Relaxed surfaces of CaSi2O5 (P-1)

Miller indices refer to the conventional cell with roughly a = 6.5 Å, b = 7.2 Å, c = 7.5 Å, alpha = 69.6°, beta = 81.4°, gamma = 84.8°. A slab's termination, or an adsorbate's site, needn't be the most stable one. Unless it was free, the lattice is the bulk crystal's, which may come from another functional.

A (011) slab (8 Ca, 40 O and 16 Si atoms), relaxed in r2SCAN with the first 34 atoms held:
64
Lattice="6.52 0 0 -0.4427 8.4265 0 0 0 29.801" pbc="T T F"
Si 4.797 3.767 11.896
Si 1.316 7.98 11.896
O -0.067 4.338 12.266
O 3.462 0.018 12.41
O 5.29 2.054 12.42
O 1.645 6.3 12.433
Si 4.318 1.067 13.287
Si 0.628 5.375 13.322
Ca 1.097 2.379 13.443
O 1.174 0.037 13.463
O 4.258 4.163 13.52
Ca 3.715 6.395 13.572
O 6.112 6.361 14.106
O 5.191 0.109 14.294
O 3.388 1.975 14.277
O 1.406 4.466 14.384
Si -0.23 8.005 14.751
Si 3.962 3.518 15.05
O 2.326 7.057 15.417
O 0.787 1.122 15.524
O 5.504 2.988 15.506
O 4.14 5.162 15.695
Ca 0.018 5.129 16.229
O 3.001 3.06 16.338
O 5.994 7.36 16.281
Ca 3.078 0.718 16.358
Si 6.377 2.03 16.514
Si 3.104 6.148 16.479
O 5.405 1.043 17.381
O 0.713 3.079 17.391
O 2.087 5.224 17.368
O 3.799 7.185 17.535
Si 2.416 3.544 17.905
Si 5.455 7.757 17.905
O 2.555 7.015 7.928
Ca 1.647 5.243 9.007
O 3.438 1.128 9.236
Si 2.913 7.883 9.173
O 1.415 2.95 9.382
O 6.15 5.582 9.411
O 4.454 7.606 9.697
Ca 6.017 1.147 10.194
Si 2.523 2.137 10.159
O 1.869 7.49 10.341
Si 5.377 6.452 10.451
O 3.72 3.076 10.848
O 1.621 1.314 11.315
O 4.439 5.421 11.367
O -0.353 7.607 11.374
O 4.086 3.917 18.427
O 5.814 6.103 18.434
O 2.554 1.783 18.486
O 0.455 0.021 18.953
Si 4.876 5.072 19.35
O 1.863 4.033 19.46
Si 1.652 0.96 19.642
Ca 4.678 1.95 19.607
O 5.798 3.917 20.104
O 2.76 0.148 20.419
O 4.102 5.941 20.39
O 0.737 1.969 20.565
Si 0.82 3.64 20.628
Ca 2.085 6.28 20.794
O 1.178 4.509 21.873

A (011) slab (12 Ca, 60 O and 24 Si atoms), relaxed in r2SCAN with the first 32 atoms held:
96
Lattice="6.52 0 0 -0.4427 8.4265 0 0 0 35.8105" pbc="T T F"
Si 3.962 3.518 15.05
O 2.326 7.057 15.417
O 0.787 1.122 15.524
O 5.504 2.988 15.506
O 4.14 5.162 15.695
Ca 0.018 5.129 16.229
O 3.001 3.06 16.338
O 5.994 7.36 16.281
Ca 3.078 0.718 16.358
Si 6.377 2.03 16.514
Si 3.104 6.148 16.479
O 5.405 1.043 17.381
O 0.713 3.079 17.391
O 2.087 5.224 17.368
O 3.799 7.185 17.535
Si 2.416 3.544 17.905
Si 5.455 7.757 17.905
O 0.591 8.328 18.275
O 2.746 1.863 18.443
O 4.12 4.008 18.419
O 5.948 6.044 18.43
Si 1.729 0.939 19.332
Si 4.976 5.057 19.296
O 1.832 4.027 19.472
Ca 1.755 6.369 19.452
O 4.916 8.153 19.529
Ca 4.815 1.958 19.582
O 0.693 1.925 20.115
O 5.849 4.099 20.304
O 4.046 5.965 20.286
O 2.507 0.03 20.393
Si 0.871 3.569 20.761
O 2.65 7.302 7.928
Ca 1.654 5.538 8.964
Si 3.019 8.147 9.189
O 3.483 1.383 9.278
O 6.129 5.76 9.46
O 1.591 3.308 9.564
O 4.58 7.933 9.692
Si 2.674 2.404 10.274
Ca 6.132 1.518 10.36
Si 5.446 6.757 10.445
O 2.037 7.601 10.365
O 3.96 3.3 10.92
O -0.19 7.805 11.344
O 1.816 1.495 11.382
O 4.459 5.835 11.468
Si 1.45 8.024 11.918
Si 4.741 4.274 11.98
O -0.145 4.352 12.223
O 1.675 6.336 12.432
O 3.538 0.012 12.478
O 5.507 1.901 12.492
Si 4.428 1.066 13.308
Si 0.653 5.41 13.255
O 1.241 0.066 13.489
Ca 1.081 2.358 13.463
O 4.087 4.224 13.476
Ca 3.671 6.517 13.621
O 6.117 6.37 14.068
O 3.454 2.014 14.246
O 1.361 4.455 14.327
O 5.19 0.091 14.395
Si -0.205 8.003 14.746
Si 4.596 7.51 21.065
O -0.357 6.996 21.415
O 3.472 2.632 21.484
O 1.379 5.073 21.565
O 5.236 0.717 21.742
Ca 1.162 0.57 22.189
O 0.746 2.863 22.335
Ca 3.752 4.729 22.347
O 3.592 7.021 22.321
Si 0.404 6.021 22.503
Si 4.18 1.677 22.555
O 5.846 5.186 23.319
O 1.295 7.075 23.333
O 3.158 0.751 23.378
O 4.978 2.735 23.588
Si 0.092 2.813 23.831
Si 2.94 7.489 23.892
O 0.374 1.252 24.343
O 3.017 5.592 24.428
O 4.58 7.708 24.466
O 0.873 3.787 24.891
Si 5.907 0.33 25.366
O 2.353 7.913 25.446
Si 2.159 4.683 25.536
Ca 5.221 5.569 25.45
O -0.19 7.58 26.119
O 3.242 3.779 26.246
O 5.223 1.327 26.35
O 1.35 5.704 26.533
Si 1.371 7.367 26.622
Ca 3.179 1.549 26.846
O 1.741 8.212 27.882

A (100) slab (8 Ca, 40 O and 16 Si atoms), relaxed in r2SCAN with the first 24 atoms held:
64
Lattice="7.2434 0 0 2.642 7.073 0 0 0 27.6219" pbc="T T F"
O 4.315 4.246 11.638
Si 6.208 1.785 11.706
O 1.97 3.918 12.013
Ca 3.091 6.142 12.066
Si 3.427 2.919 12.182
O 7.591 1.489 12.481
O 6.603 4.652 12.507
O 4.971 2.12 12.719
Si 8.114 4.443 13.097
O 2.698 1.959 13.34
Ca 6.606 7.061 13.388
O 8.565 5.867 13.667
O 4.276 6.93 13.954
Si 1.184 1.587 14.116
O 7.978 3.316 14.277
O 3.689 4.379 14.564
Ca 5.648 3.186 14.844
O 6.915 1.214 14.892
Si 4.14 5.804 15.135
O 4.642 1.053 15.513
O 5.651 5.594 15.725
O 2.021 1.684 15.75
Si 6.185 0.255 16.049
Ca 1.92 4.104 16.165
O 3.762 6.405 7.527
O 7.595 2.231 7.639
O 3.232 3.678 7.978
Si 0.493 0.728 8.119
O 6.163 0.356 8.394
Ca 5.166 2.501 8.387
Si 3.619 5.111 8.564
O 4.015 0.31 9.138
O 5.04 4.838 9.322
Ca 1.392 3.344 9.483
O 1.355 0.872 9.555
O 2.415 5.537 9.639
Si 8.13 6.533 9.633
O 7.333 5.165 10.112
Si 2.834 0.597 10.181
O 6.287 2.934 10.54
O 3.199 2.077 10.752
Si 5.812 4.715 10.897
O 5.837 0.32 11.037
O 5.406 6.494 11.294
O 3.05 6.329 16.226
Si 3.416 1.427 16.539
O 7.948 5.997 16.611
O 6.862 3.792 16.939
O 3.839 2.851 17.233
Si 6.413 5.508 17.315
O 6.362 1.105 17.47
O 3.348 0.242 17.683
Si 6.923 2.576 18.05
O 4.932 5.093 18.153
Ca 1.118 0.021 18.424
O 2.584 4.71 18.455
O 1.11 2.243 18.594
Si 4.178 3.686 18.704
O 7.203 5.473 18.962
O 5.736 2.908 19.085
Si 8.744 5.468 19.281
Ca 4.637 1.053 19.736
O 3.559 2.962 19.993
O 9.211 6.704 20.119

A (10-1) slab (12 Ca, 60 O and 24 Si atoms), relaxed in r2SCAN with the first 34 atoms held:
96
Lattice="7.2434 0 0 3.2342 10.1691 0 0 0 28.2358" pbc="T T F"
O 3.684 8.729 11.761
O 0.837 1.111 11.992
O 6.011 6.049 12.085
O 3.457 0.472 12.208
O 8.621 5.168 12.168
O 7.973 7.725 12.212
O 2.608 2.918 12.38
Si 7.522 6.261 12.674
Si 2.22 1.373 12.78
Si 2.835 4.503 12.932
Si 5.001 0.195 13.13
Si 5.615 3.324 13.282
Si 3.548 8.605 13.388
O 5.228 1.78 13.682
O 3.097 7.142 13.849
O 4.378 4.225 13.853
O 9.692 9.698 13.894
O 5.059 8.817 13.977
O 6.999 3.586 14.069
O 7.386 6.138 14.301
O 2.133 1.187 14.4
O 2.105 4.494 14.436
O 7.348 9.683 14.392
Ca 5.056 6.396 14.822
Ca 7.1 1.452 15.282
Si 7.836 4.698 15.272
Ca 8.571 7.944 15.262
Si 5.831 9.782 15.272
Ca 3.372 2.999 15.722
O 6.322 4.901 16.108
O 6.295 8.208 16.144
O 1.042 3.257 16.243
O 4.315 9.882 16.152
O 8.673 5.809 16.475
O 6.525 2.255 7.308
O 3.149 3.2 7.464
O 9.385 9.808 7.536
O 1.484 0.563 7.591
O 3.711 5.941 7.609
O 6.369 5.859 7.661
O 5.161 8.185 7.782
Si 7.169 0.968 7.9
Si 5.029 6.642 8.216
Si 3.234 4.518 8.283
Ca 4.666 2.064 8.454
Si 5.43 9.605 8.5
Si 8.543 8.941 8.627
Si 7.565 5.763 8.745
O 7.087 9.765 8.683
O 8.128 7.333 8.756
O 1.712 4.908 8.878
O 4.334 4.201 9.514
O 7.008 1.212 9.588
O 9.567 8.954 9.85
O 4.898 6.636 9.872
O 6.814 5.051 10.001
O 4.84 9.75 9.98
Ca 7.897 3.187 10.78
Si 5.206 5.082 10.822
Si 10.421 10.148 10.826
Ca 2.538 6.948 10.854
Ca 5.994 8.518 11.492
O 5.753 0.264 11.653
O 5.745 3.574 11.666
O 3.715 5.229 11.697
O 3.385 0.596 16.532
O 9.223 9.876 16.612
O 4.069 5.148 16.726
O 3.269 7.651 16.654
O 5.328 2.249 16.944
Si 4.865 0.722 17.192
Si 2.836 6.145 17.195
Si 3.444 9.172 17.387
Si 5.601 4.923 17.646
Si 6.202 7.956 17.744
Si 8.185 3.163 17.888
O 5.781 6.466 18.225
O 7.705 8.066 18.327
O 4.992 8.883 18.322
O 2.442 3.536 18.364
O 7.065 4.232 18.441
O 0.596 1.736 18.525
O 2.761 6.276 18.75
O 4.743 0.455 18.799
O 9.976 9.232 18.902
O 4.768 4.328 19.036
Ca 2.539 0.739 19.538
Ca 5.813 2.333 19.496
Si 8.233 8.998 19.643
Si 3.317 3.877 19.767
Ca 8.173 6.036 19.923
Ca 3.815 7.619 20.097
O 3.741 2.452 20.382
O 6.813 9.23 20.444
O 8.985 7.981 20.708
O 2.534 4.791 20.796

A (011) slab (8 Ca, 40 O and 16 Si atoms), relaxed in r2SCAN:
64
Lattice="6.52 0 0 -0.4427 8.4265 0 0 0 26.7406" pbc="T T F"
O 1.483 2.951 7.903
O -0.178 5.8 7.927
O 4.313 7.504 8.125
O 3.574 1.286 8.309
Ca 6.05 1.785 8.252
O 5.019 3.451 8.774
Ca 1.656 5.076 8.781
Si 5.297 6.399 8.898
O 1.784 7.489 8.93
Si 2.403 2.241 8.97
Si 3.182 8.244 8.968
O 1.4 1.171 9.803
O 4.223 5.542 9.832
O 5.924 7.477 10.002
O 2.91 3.241 10.138
Si 4.715 3.853 10.306
Si 0.918 7.916 10.395
O 3.804 0.06 10.628
O -0.091 4.448 10.689
O 5.406 2.141 10.918
O 1.596 6.383 10.988
Si 4.478 1.127 11.721
Si 0.599 5.39 11.82
Ca 1.14 2.432 11.856
O 1.186 0.083 11.976
O 4.244 4.179 11.963
Ca 3.736 6.397 12.009
O 6.108 6.387 12.624
O 3.423 1.933 12.68
O 5.207 0.11 12.768
O 1.363 4.46 12.872
Si -0.231 8.016 13.276
Si 3.963 3.507 13.464
O 2.369 7.064 13.868
O 5.488 2.987 13.972
O 0.752 1.164 14.06
O 4.144 5.137 14.117
Ca -0.004 5.126 14.732
O 2.989 3.015 14.765
O 6.009 7.344 14.777
Ca 3.035 0.665 14.884
Si 3.133 6.133 14.92
Si 6.217 1.97 15.019
O 5.289 0.956 15.823
O 2.136 5.14 15.753
O 0.371 3.037 16.112
O 3.824 7.075 16.052
Si 2.815 3.608 16.345
Si 5.538 7.671 16.434
O 0.823 8.283 16.602
O 4.328 4.047 16.739
O 2.775 1.926 16.938
O 6.029 5.981 16.908
Si 1.772 0.856 17.771
Si 0.55 3.279 17.772
O 1.948 4.034 17.81
Si 4.956 5.124 17.843
Ca 2.077 6.448 17.959
O 5.233 8.073 17.967
O 0.601 1.811 18.432
Ca 4.645 1.312 18.489
O 5.939 4.02 18.616
O 2.692 0.146 18.838
O 3.91 5.723 18.814
